Relaxed surfaces of ZrTaO4 (P21/c)

Miller indices refer to the conventional cell with roughly a = 5.8 Å, b = 4.9 Å, c = 5.8 Å, beta = 114.5°. A slab's termination, or an adsorbate's site, needn't be the most stable one. Unless it was free, the lattice is the bulk crystal's, which may come from another functional.

A (11-1) slab with H added as an adsorbate (1 H, 24 O, 6 Ta and 6 Zr atoms, net moment 1.7 μB), relaxed in r2SCAN with the first 22 atoms held:
37
Lattice="6.2959 0 0 -3.133 6.8577 0 0 0 24.6476" pbc="T T F"
O -0.063 3.365 6.347
O 3.252 3.556 6.374
O 1.488 5.53 7.251
O 1.693 1.267 7.426
O 4.636 1.448 7.412
Zr 1.607 3.37 7.489
Ta -1.528 3.52 7.481
O -1.451 5.539 7.517
Ta 3.267 0.012 7.831
Zr 6.202 0.007 7.755
O -0.046 3.438 8.973
O 3.223 3.47 9.036
O 0.135 0.026 9.695
O -0.137 6.777 9.675
O 1.693 2.025 11.005
O 4.63 2.061 11.096
Zr 0 3.423 11.074
Ta 3.148 3.423 11.074
O -1.693 4.821 11.143
O 1.666 4.785 11.051
Ta -1.566 6.852 11.074
Zr 1.581 6.852 11.074
O 0.086 0.05 12.461
O -0.06 6.842 12.472
O 0.046 3.433 13.141
O 3.058 3.387 13.081
Zr -0.057 6.855 14.423
O 1.472 1.358 14.549
O -1.667 5.547 14.546
Ta 3.088 6.85 14.546
O 4.733 1.286 14.605
Ta 1.536 3.41 14.608
Zr 4.697 3.435 14.588
O 1.61 5.485 14.557
O 3.048 3.35 15.715
O 0.047 3.493 15.737
H -3.041 6.845 16.335

A (11-1) slab (24 O, 6 Ta and 6 Zr atoms, net moment 1.4 μB), relaxed in r2SCAN with the first 22 atoms held:
36
Lattice="6.2959 0 0 -3.133 6.8577 0 0 0 24.6476" pbc="T T F"
O -0.063 3.365 6.347
O 3.252 3.556 6.374
O 1.488 5.53 7.251
O 1.693 1.267 7.426
O 4.636 1.448 7.412
Zr 1.607 3.37 7.489
Ta -1.528 3.52 7.481
O -1.451 5.539 7.517
Ta 3.267 0.012 7.831
Zr 6.202 0.007 7.755
O -0.046 3.438 8.973
O 3.223 3.47 9.036
O 0.135 0.026 9.695
O -0.137 6.777 9.675
O 1.693 2.025 11.005
O 4.63 2.061 11.096
Zr 0 3.423 11.074
Ta 3.148 3.423 11.074
O -1.693 4.821 11.143
O 1.666 4.785 11.051
Ta -1.566 6.852 11.074
Zr 1.581 6.852 11.074
O -0.137 6.815 12.446
O 0.138 0.072 12.467
O 3.07 3.375 13.111
O 0.042 3.406 13.173
Ta 3.018 6.832 14.311
Zr 0.093 6.837 14.388
O 1.448 1.306 14.625
Ta 1.525 3.319 14.667
Zr 4.687 3.479 14.658
O 1.657 5.396 14.737
O -1.698 5.575 14.714
O 4.806 1.313 14.898
O 3.042 3.286 15.773
O 0.06 3.482 15.799

A (11-1) slab with N added as an adsorbate (1 N, 24 O, 6 Ta and 6 Zr atoms, net moment 0.9 μB), relaxed in r2SCAN with the first 22 atoms held:
37
Lattice="6.2959 0 0 -3.133 6.8577 0 0 0 24.6476" pbc="T T F"
O -0.063 3.365 6.347
O 3.252 3.556 6.374
O 1.488 5.53 7.251
O 1.693 1.267 7.426
O 4.636 1.448 7.412
Zr 1.607 3.37 7.489
Ta -1.528 3.52 7.481
O -1.451 5.539 7.517
Ta 3.267 0.012 7.831
Zr 6.202 0.007 7.755
O -0.046 3.438 8.973
O 3.223 3.47 9.036
O 0.135 0.026 9.695
O -0.137 6.777 9.675
O 1.693 2.025 11.005
O 4.63 2.061 11.096
Zr 0 3.423 11.074
Ta 3.148 3.423 11.074
O -1.693 4.821 11.143
O 1.666 4.785 11.051
Ta -1.566 6.852 11.074
Zr 1.581 6.852 11.074
O -0.084 6.85 12.438
O 0.06 0.019 12.461
O 0.084 3.433 13.127
O 3.076 3.379 13.062
O 1.643 5.345 14.222
Ta 6.186 0.071 14.406
Zr 3.27 0.09 14.463
O 4.844 1.557 14.547
Ta 1.533 3.299 14.641
Zr -1.594 3.619 14.56
O 1.472 1.344 14.68
O -1.63 5.711 14.675
N 1.701 6.024 15.579
O 3.063 3.409 15.707
O 0.074 3.575 15.736

A (11-1) slab with S added as an adsorbate (24 O, 1 S, 6 Ta and 6 Zr atoms, net moment 0.7 μB), relaxed in r2SCAN with the first 22 atoms held:
37
Lattice="6.2959 0 0 -3.133 6.8577 0 0 0 24.6476" pbc="T T F"
O -0.063 3.365 6.347
O 3.252 3.556 6.374
O 1.488 5.53 7.251
O 1.693 1.267 7.426
O 4.636 1.448 7.412
Zr 1.607 3.37 7.489
Ta -1.528 3.52 7.481
O -1.451 5.539 7.517
Ta 3.267 0.012 7.831
Zr 6.202 0.007 7.755
O -0.046 3.438 8.973
O 3.223 3.47 9.036
O 0.135 0.026 9.695
O -0.137 6.777 9.675
O 1.693 2.025 11.005
O 4.63 2.061 11.096
Zr 0 3.423 11.074
Ta 3.148 3.423 11.074
O -1.693 4.821 11.143
O 1.666 4.785 11.051
Ta -1.566 6.852 11.074
Zr 1.581 6.852 11.074
O 0.07 0.059 12.391
O -0.058 6.845 12.443
O 3.079 3.386 13.081
O 0.083 3.453 13.139
Zr 3.14 0.007 14.385
O 4.763 1.308 14.508
O 1.526 1.373 14.549
O 1.644 5.501 14.49
O -1.611 5.561 14.544
Zr -1.561 3.435 14.575
Ta 1.574 3.441 14.594
Ta -0.003 0.012 14.845
O 3.08 3.376 15.701
O 0.09 3.511 15.723
S 6.255 0.004 17.011
